Relaxed structures: amorphous Si83Al17 oxynitride with 83% N

A learned potential made each cell by melting and quenching, and DFT then relaxed it at 0 K.

A cell of the glass, with its volume free (Al7N47O10Si35), relaxed in r2SCAN+rVV10:
99
Lattice="10.2142 0 0 0 10.2142 0 0 0 10.2142" pbc="T T T"
Al 2.733 4.476 0.05
Si 5.532 4.379 0.09
Al 5.646 7.251 0.226
Si 8 9.464 0.206
O 6.813 8.446 0.3
N 9.145 4.417 0.37
N 1.929 0.801 0.511
N 4.813 1.498 0.456
N 6.529 5.678 0.499
O 0.987 8.426 0.621
Al 0.579 1.94 0.655
N 2.039 6.108 0.787
Si 2.174 9.445 1.016
O 1.961 3.2 1.209
Si 8.039 5.627 1.231
N 4.078 4.505 1.579
N 9.025 6.911 1.726
N 4.509 7.348 1.698
N 8.585 9.731 1.837
N 9.575 2.129 2.026
Si 3.407 6.111 1.981
Si 9.422 3.806 2.095
Si 5.266 1.316 2.15
Al 0.683 6.447 2.406
Si 8.276 1.126 2.501
N 6.734 2.109 2.549
Si 3.064 3.335 2.456
N 7.946 4.508 2.588
N 2.484 9.156 2.737
N 5.339 9.918 2.692
N 0.382 4.718 2.825
Si 8.681 8.206 2.768
Si 4.169 8.63 2.751
N 4.062 2.087 3.052
N 2.564 6.301 3.426
Si 6.83 3.682 3.479
N 10.183 7.864 3.846
N 7.241 8.074 3.751
N 2.404 3.445 4.092
Si 1.375 8.974 4.137
N 8.346 0.79 4.17
N 5.841 5.067 4.244
Si 6.072 9.425 4.184
Si 0.866 4.16 4.336
Si 6.111 6.85 4.325
N 4.795 8.116 4.312
Si 3.548 2.291 4.7
N 0.836 0.293 4.823
N 9.911 3.081 4.9
Si 9.728 1.369 4.984
Si 2.477 6.306 5.145
N 7.103 3.112 5.211
N 0.921 5.568 5.422
Si 9.85 6.762 5.438
N 5.993 0.349 5.518
Si 7.38 1.317 5.513
N 2.196 8.084 5.489
N 3.296 0.852 5.641
N 8.422 5.834 5.699
Si 5.709 4.096 5.767
N 4.529 2.893 5.999
Al 8.687 3.993 5.953
O 6.18 7.298 5.992
Al 4.288 7.934 6.084
Si 1.743 0.699 6.239
N 3.696 6.124 6.378
N 8.798 1.279 6.535
Si 4.623 1.163 6.816
Si 7.184 6.271 6.809
N 9.984 7.842 6.793
N 1.076 2.1 7.017
Si 1.398 8.281 7.062
N 6.095 5.007 7.158
O 4.203 9.207 7.337
O 1.457 9.852 7.411
Si 9.692 2.106 7.736
N 8.987 3.778 7.841
Si 4.573 5.656 7.874
O 5.871 1.236 7.952
Si 2.237 2.741 8.039
O 7.715 7.032 8.106
N 3.414 1.582 8.311
Si 9.178 7.675 8.34
N 2.194 7.635 8.428
Si 3.749 8.365 8.706
N 4.849 7.103 8.773
N 1.628 4.004 8.873
Al 10.211 4.804 8.928
N 4.262 4.541 9.166
N 10.121 6.563 9.173
O 9.014 9.05 9.193
N 9.578 1.959 9.436
Si 6.114 1.587 9.533
Si 8.389 3.252 9.52
N 6.703 3.169 9.767
Si 1.326 7.154 9.834
Si 3.418 0.848 9.877
O 7.327 0.676 10.056
N 3.578 9.329 10.097

A cell of the glass, with its volume free (Al7N47O10Si35), relaxed in r2SCAN+rVV10:
99
Lattice="10.3155 0 0 0 10.3155 0 0 0 10.3155" pbc="T T T"
N 7.476 8.333 0.014
Si 9.272 8.186 0.218
Si 4.402 6.001 0.262
N 4.782 9.748 0.279
Si 2.594 3.483 0.412
Si 5.063 3.051 0.562
N 4.031 4.414 0.621
N 3.639 2.088 0.761
N 1.934 0.343 0.914
N 2.076 8.19 0.869
Si 6.514 9.541 0.86
Si 3.18 9.433 1.084
Si 8.88 1.635 1.204
N 7.53 0.576 1.339
Si 9.916 4.136 1.251
N 1.193 3.268 1.395
O 6.251 3.38 1.5
Al 0.648 9.362 1.545
N 4.929 6.79 1.787
N 9.665 8.108 1.847
Si 1.46 1.671 2
N 8.751 3.135 2.001
O 9.958 5.501 2.123
N 10.158 0.894 2.287
N 6.242 9.218 2.575
N 3.575 9.338 2.697
Si 9.24 6.805 2.806
Si 4.813 8.237 2.776
Si 7.148 0.319 2.995
Al 7.107 3.228 2.976
N 7.571 6.854 2.959
Si 6.049 6.138 3.056
N 2.281 1.609 3.561
N 1.148 9.383 3.622
Si 10.013 0.126 3.833
O 8.44 9.781 3.787
N 6.614 1.62 3.886
N 6.337 4.692 3.882
Si 2.779 10.27 3.881
Al 7.17 8.239 4.166
O 2.306 6.789 4.286
N 5.269 7.486 4.254
N 9.88 7.15 4.438
Si 1.125 7.86 4.49
Si 2.286 2.839 4.869
N 3.64 3.924 5.033
N 1.003 4.02 5.04
N 3.99 10.133 5.067
Al 5.563 0.888 5.22
O 8.512 4.236 5.313
Si 7.121 5.105 5.327
Al 2.37 5.326 5.278
N 10.157 0.637 5.446
Si 4.804 8.673 5.503
O 7.593 6.723 5.58
N 6.398 9.442 5.615
Si 9.175 7.028 6.044
Si 9.985 4.24 6.099
N 1.244 8.434 6.125
N 2.195 1.904 6.334
Si 4.739 3.797 6.343
Si 0.023 9.571 6.545
N 6.028 4.884 6.625
Si 0.539 1.646 6.718
N 5.228 2.012 6.724
O 3.978 8.049 6.731
N 8.907 8.628 6.763
N 9.895 5.75 6.978
N 2.38 5.974 7.049
Si 2.441 7.689 7.119
Si 7.306 9.355 7.079
N 9.967 2.985 7.309
Si 3.444 2.001 7.513
N 0.359 0.345 7.831
N 3.835 3.726 7.805
N 7.536 0.528 7.909
O 6.369 8.341 7.95
Si 6.504 1.937 8.127
Si 6.677 4.988 8.274
N 7.409 3.415 8.364
Si 2.799 4.979 8.374
N 7.896 6.208 8.47
O 2.032 8.454 8.56
N 3.106 0.808 8.658
Si 9.532 5.843 8.741
Al 9.129 0.343 8.945
Si 9.085 3.16 8.862
Si 6.793 7.31 9.135
O 1.901 3.903 9.289
Al 1.484 10.198 9.262
N 5.694 5.996 9.418
N 5.569 1.962 9.547
N 2.984 6.26 9.588
N 10.31 7.041 9.619
N 9.593 4.483 9.801
Si 1.701 7.341 9.834
Si 4.242 0.952 9.91
N 9.27 1.853 9.886
N 10.063 9.599 10.085

A cell of the glass, with its volume free (Al7N49O9Si36), relaxed in r2SCAN+rVV10:
101
Lattice="10.3604 0 0 0 10.3604 0 0 0 10.3604" pbc="T T T"
Si 8.159 3.243 0.124
N 5.312 5.723 0.097
Si 5.418 7.5 0.134
Al 0.836 3.48 0.176
N 3.271 0.969 0.288
Si 9.653 1.361 0.43
N 1.534 9.319 0.421
N 4.1 8.553 0.589
Si 4.582 10.217 0.563
Si 2.506 7.952 0.671
Si 4.324 4.336 0.78
N 0.858 1.749 0.907
N 5.374 2.811 0.866
N 6.707 8.311 0.892
Si 1.882 0.481 1.239
N 8.502 2.185 1.429
O 0.883 4.706 1.398
N 5.408 0.154 2.066
N 3.574 5.013 2.116
N 2.335 7.245 2.245
Si 5.516 1.843 2.43
Si 1.901 5.468 2.354
Si 6.289 8.998 2.45
N 1.896 0.078 2.909
Al 4.072 6.564 3.027
Si 8.571 2.045 3.151
N 5.395 7.746 3.239
O 7.508 6.162 3.374
N 6.906 2.039 3.46
Al 1.859 8.71 3.487
N 9.505 0.645 3.734
N 4.547 2.569 3.718
N 0.036 8.199 3.749
N 7.532 8.903 3.719
N 9.192 3.544 3.832
N 1.026 5.364 3.812
Si 0.865 0.894 4.04
N 1.51 2.499 4.06
Si 8.142 4.921 4.227
Si 6.739 7.397 4.245
Si 9.128 9.287 4.233
Si 0.472 3.841 4.428
Si 0.199 6.676 4.531
Si 6.019 2.867 4.643
O 3.52 6.072 4.585
Si 3.153 2.37 4.691
N 6.738 4.379 5.042
N 3.097 8.711 4.965
N 9.197 5.838 5.214
O 1.012 0.315 5.577
Si 2.902 7.13 5.594
N 3.541 1.089 5.816
O 3.158 3.544 5.828
N 1.2 7.089 5.942
N 6.562 7.188 6.002
N 9.134 8.839 6.066
N 0.529 3.989 6.199
Si 3.645 9.773 6.151
N 6.044 2.46 6.322
Si 6.757 4.002 6.731
Si 9.626 5.064 6.689
Si 4.831 1.464 6.935
Si 0.132 7.938 6.946
N 5.228 10.117 6.943
Si 1.996 3.591 6.971
N 3.801 6.915 6.991
Si 5.437 6.612 7.144
Al 0.82 0.808 7.249
N 8.42 3.957 7.25
Al 7.939 7.531 7.213
N 9.299 1.197 7.32
Si 8.955 9.939 7.453
N 9.599 6.559 7.645
O 2.515 4.909 7.737
O 2.891 9.262 7.673
N 5.968 5.09 7.816
N 1.82 2.19 8.064
N 0.219 9.314 8.083
Si 8.705 2.519 8.169
N 7.649 9.184 8.248
Si 3.467 7.868 8.339
Si 5.966 9.528 8.346
N 4.522 2.184 8.484
N 5.225 7.919 8.7
O 7.44 6.842 8.944
N 7.253 2.486 9.168
Si 2.177 5.29 9.237
Si 3.042 2.182 9.321
O 0.569 4.993 9.38
Si 6.693 5.443 9.403
Al 9.401 6.07 9.532
N 2.546 6.96 9.549
N 9.637 2.747 9.626
N 5.736 0.194 9.711
Si 5.761 1.935 9.657
Si 0.118 9.061 9.911
N 2.904 3.848 10.087
Al 8.121 8.655 10.185
N 8.05 4.892 10.267
N 9.678 7.657 10.269
N 9.254 10.19 10.338

A cell of the glass, with its volume free (Al8N48O10Si35), relaxed in r2SCAN+rVV10:
101
Lattice="10.5703 0 0 0 10.5703 0 0 0 10.5703" pbc="T T T"
N 4.578 1.021 0.067
N 5.345 6.377 0.191
N 7.494 1.945 0.343
N 5.111 3.502 0.507
Al 6.954 7.137 0.543
Si 3.598 6.554 0.63
Si 9.212 1.631 0.697
Si 9.329 9.42 0.656
Si 3.866 10.141 0.724
Si 5.813 1.971 0.755
N 0.199 8.423 0.76
Si 9.106 4.676 1.012
O 1.924 2.546 1.139
N 7.423 5.152 1.151
N 2.172 10.419 1.163
Al 3.404 3.453 1.282
N 3.278 5.231 1.641
N 2.982 7.854 1.615
Si 1.606 8.872 1.62
Si 1.444 1.242 1.937
O 4.845 9.847 2.017
N 8.416 9.757 1.992
N 10.201 1.229 2.116
O 6.003 1.753 2.306
O 9.855 4.571 2.419
O 6.828 7.272 2.369
Si 6.83 5.62 2.76
Si 9.058 0.282 3.119
Al 8.069 8.33 3.106
N 3.698 3.27 3.28
Si 3.67 5.025 3.306
N 1.198 8.967 3.353
N 9.406 7.107 3.45
Al 2.846 7.739 3.534
N 2.015 1.12 3.565
Al 5.473 2.624 3.626
Si 4.883 10.041 3.644
O 8.108 1.47 3.67
N 5.449 5.127 3.674
Si 9.502 5.459 3.827
N 7.853 5.027 3.989
O 6.429 9.427 3.973
N 2.774 6.072 4.293
N 3.57 9.228 4.34
N 4.732 1.018 4.376
Si 3.217 2.021 4.372
Al 10.361 8.324 4.402
Si 2.088 10.136 4.355
N 8.988 9.643 4.476
Si 6.551 4.699 5.051
N 10.506 4.933 5.115
Si 7.911 1.926 5.212
N 6.504 2.967 5.258
Si 7.441 9.601 5.283
Al 1.4 6.04 5.49
N 1.459 0.151 5.841
N 9.464 2.314 5.785
N 0.59 7.678 5.825
N 7.18 0.548 5.999
N 3.532 2.489 5.96
Al 5.155 1.588 6.135
O 7.091 8.242 6.082
Si 0.29 1.4 6.36
Si 10.222 3.81 6.352
N 6.604 5.517 6.517
N 1.02 2.895 6.889
Si 6.191 7.187 7.068
Si 2.718 2.744 7.428
O 1.695 6.106 7.361
Si 0.913 7.677 7.435
N 4.724 7.682 7.521
Si 1.745 10.405 7.574
Si 7.064 0.493 7.729
N 0.091 0.402 7.758
N 9.328 4.536 7.771
N 5.439 0.833 7.861
Si 7.662 5.239 7.89
N 2.096 8.791 7.969
N 2.778 1.059 8.228
N 3.477 4.002 8.225
N 8.091 9.753 8.216
N 8.192 1.683 8.311
N 7.418 6.896 8.328
Si 2.524 5.264 8.633
N 10.154 7.716 8.566
Si 8.461 8.159 8.635
Si 9.303 0.376 8.669
Si 3.584 8.093 8.656
Si 4.22 0.503 9.019
N 6.999 4.264 9.172
O 1.214 4.489 9.302
Si 10.219 4.474 9.286
Si 7.872 2.834 9.503
N 2.918 6.67 9.588
N 4.052 9.416 9.704
Si 10.12 7.316 10.245
N 9.618 0.265 10.317
N 9.452 3.261 10.406
N 9.816 5.694 10.433
N 8.443 8.108 10.428
Si 5.999 4.792 10.555

A cell of the glass, with its volume free (Al7N47O10Si35), relaxed in r2SCAN+rVV10:
99
Lattice="10.2931 0 0 0 10.2931 0 0 0 10.2931" pbc="T T T"
Si 7.738 9.001 0.034
N 5.794 1.941 0.088
Si 4.128 2.351 0.105
N 7.166 4.534 0.075
Si 8.221 5.876 0.24
N 5.884 9.304 0.157
N 0.571 0.699 0.275
Si 10.109 2.287 0.331
N 5.021 6.292 0.53
Si 0.858 5.038 0.571
Si 2.448 8.14 0.699
N 4.178 3.971 0.959
Si 6.124 0.605 1.113
Si 5.828 4.838 1.066
N 3.312 1.287 1.175
Si 5.351 7.888 1.168
O 8.833 8.45 1.248
N 7.781 0.345 1.251
Si 0.079 9.563 1.272
N 1.059 8.299 1.478
O 3.805 8.197 1.607
N 9.329 2.607 1.813
N 8.253 5.872 2.085
N 0.692 4.964 2.222
Si 8.768 1.126 2.413
Si 8.25 7.551 2.551
N 6.452 7.901 2.554
N 10.107 0.123 2.728
Al 9.398 4.17 2.706
N 5.409 0.744 2.753
Si 3.699 1.099 2.787
N 5.895 4.553 2.78
Si 4.232 4.006 2.892
O 2.666 10.255 3.295
N 3.385 5.34 3.375
Si 1.671 5.306 3.518
N 3.436 2.629 3.6
Si 7.262 5.239 3.609
O 9.387 7.901 3.616
Si 1.113 0.075 3.818
O 7.977 1.37 3.847
N 1.762 6.913 4.098
Si 6.379 0.834 4.207
N 8.361 4.125 4.201
Si 6.095 7.992 4.285
Si 3.353 6.527 4.661
N 7.23 6.656 4.692
Si 0.363 7.655 4.655
N 1.294 4.177 4.816
N 1.191 1.397 4.939
N 6.622 9.539 4.878
Si 2.276 2.724 4.976
N 4.638 7.587 5.044
N 0.863 9.219 5.062
N 6.131 2.15 5.282
Al 8.001 2.706 5.306
N 9.965 6.297 5.549
Si 0.25 4.78 6.046
Si 8.436 6.844 5.984
Si 1.081 0.206 6.196
N 3.365 5.843 6.226
N 8.787 8.481 6.404
Si 7.385 9.503 6.448
N 2.977 2.754 6.544
O 9.496 3.585 6.644
Si 4.477 6.986 6.801
N 7.671 0.859 6.906
Si 6.169 1.743 6.953
N 2.485 10.281 7.115
Al 2.91 4.456 7.277
N 10.259 0.237 7.397
Si 3.381 1.395 7.536
O 8.097 6.188 7.453
N 4.967 0.764 7.611
O 5.633 6.172 7.645
N 6.495 8.586 7.585
N 1.023 5.004 7.662
O 6.531 3.074 7.811
Si 9.744 8.962 7.808
N 3.86 8.06 7.956
N 0.874 7.955 8.102
Si 2.422 8.893 8.13
Si 6.888 7.042 8.211
Al 8.879 0.908 8.294
Al 10.101 3.739 8.478
Al 5.118 9.399 8.474
Si 0.839 6.379 8.748
O 3.764 4.599 8.787
N 8.771 9.526 9.124
N 3.015 1.843 9.159
N 8.942 2.45 9.275
Al 7.101 2.958 9.46
N 2.676 9.369 9.774
N 9.866 5.805 9.884
N 7.422 7.241 9.855
N 0.86 3.528 10.105
Si 2.267 0.698 10.234
Si 3.708 5.398 10.154
N 2.141 6.242 10.191

A cell of the glass, with its volume free (Al7N47O10Si35), relaxed in r2SCAN+rVV10:
99
Lattice="10.4747 0 0 0 10.4747 0 0 0 10.4747" pbc="T T T"
Si 10.146 2.449 0.039
N 1.632 7.542 0.085
Si 3.283 7.859 0.089
Si 7.595 2.609 0.215
N 8.977 3.741 0.181
Al 6.063 6.906 0.286
N 6.102 3.439 0.365
Si 8.799 5.446 0.597
N 2.691 2.245 0.742
O 5.089 0.041 0.943
Si 1.794 0.782 0.911
Si 1.07 6.099 0.853
N 9.439 8.925 0.857
N 4.334 7.003 1.093
Al 8.925 0.344 1.267
Si 3.733 5.456 1.294
N 7.098 5.846 1.459
N 0.255 1.437 1.582
N 7.774 1.743 1.652
N 10.102 5.975 1.7
Si 6.288 4.268 1.779
O 2.237 5.647 2.033
N 2.537 10.212 2.111
Si 4.291 0.122 2.364
Al 3.289 2.775 2.401
N 4.609 4.427 2.4
Si 9.092 8.597 2.576
N 8.093 9.875 2.832
O 4.456 1.656 2.875
N 7.448 4.057 3.022
Si 7.978 2.43 3.185
Si 7.394 5.915 3.236
N 0.257 8.375 3.178
Si 0.499 1.962 3.281
N 1.747 3.086 3.327
Si 10.213 6.699 3.358
N 8.557 7.121 3.429
Si 1.523 9.551 3.507
N 5.118 9.757 3.562
O 9.509 2.523 3.76
Al 1.785 4.801 3.785
Si 6.743 10.117 3.807
Si 4.803 4.864 4.089
N 0.77 0.524 4.232
N 7.092 1.372 4.32
N 6.073 6.07 4.291
N 0.421 5.727 4.516
N 2.622 8.978 4.605
N 3.296 5.185 4.67
N 5.695 3.769 5.14
Al 4.127 10.024 5.17
Si 5.862 2.127 5.432
O 6.853 9.641 5.415
N 4.338 1.44 5.826
Si 0.383 0.382 5.932
Si 7.757 0.453 5.909
Si 6.248 5.233 5.87
Si 0.442 6.142 6.222
Si 2.37 8.442 6.215
N 9.253 10.274 6.235
Si 3.211 5.418 6.375
N 2.063 6.726 6.606
N 6.927 1.664 6.737
N 9.718 7.228 6.711
N 3.875 9.057 6.718
N 4.819 5.752 6.788
N 1.031 9.444 6.801
N 0.657 1.696 7.035
N 2.603 3.812 7.054
N 7.326 5.574 7.088
Si 3.714 2.399 7.174
N 10.428 4.773 7.224
Si 9.869 8.849 7.153
Si 0.912 3.406 7.451
Al 8.974 5.906 7.84
O 6.095 7.952 7.823
Si 5.973 6.337 7.89
Si 4.893 9.071 7.975
O 2.999 1.263 8.12
Si 6.181 1.583 8.254
N 5.012 2.908 8.283
Si 1.45 1.067 8.511
N 5.714 10.462 8.639
N 9.506 8.956 8.803
N 0.994 2.713 9.236
O 7.327 1.954 9.272
N 5.772 5.705 9.408
Si 5.143 4.115 9.55
N 4.209 8.745 9.558
N 8.749 6.482 9.71
N 1.426 0.025 9.881
Si 8.496 8.236 9.97
O 9.317 1.136 10.11
Al 0.414 8.984 10.055
Si 2.218 3.532 10.239
Si 5.62 9.67 10.17
N 3.604 4.541 10.292
O 1.113 4.762 10.428
N 6.862 8.534 10.452
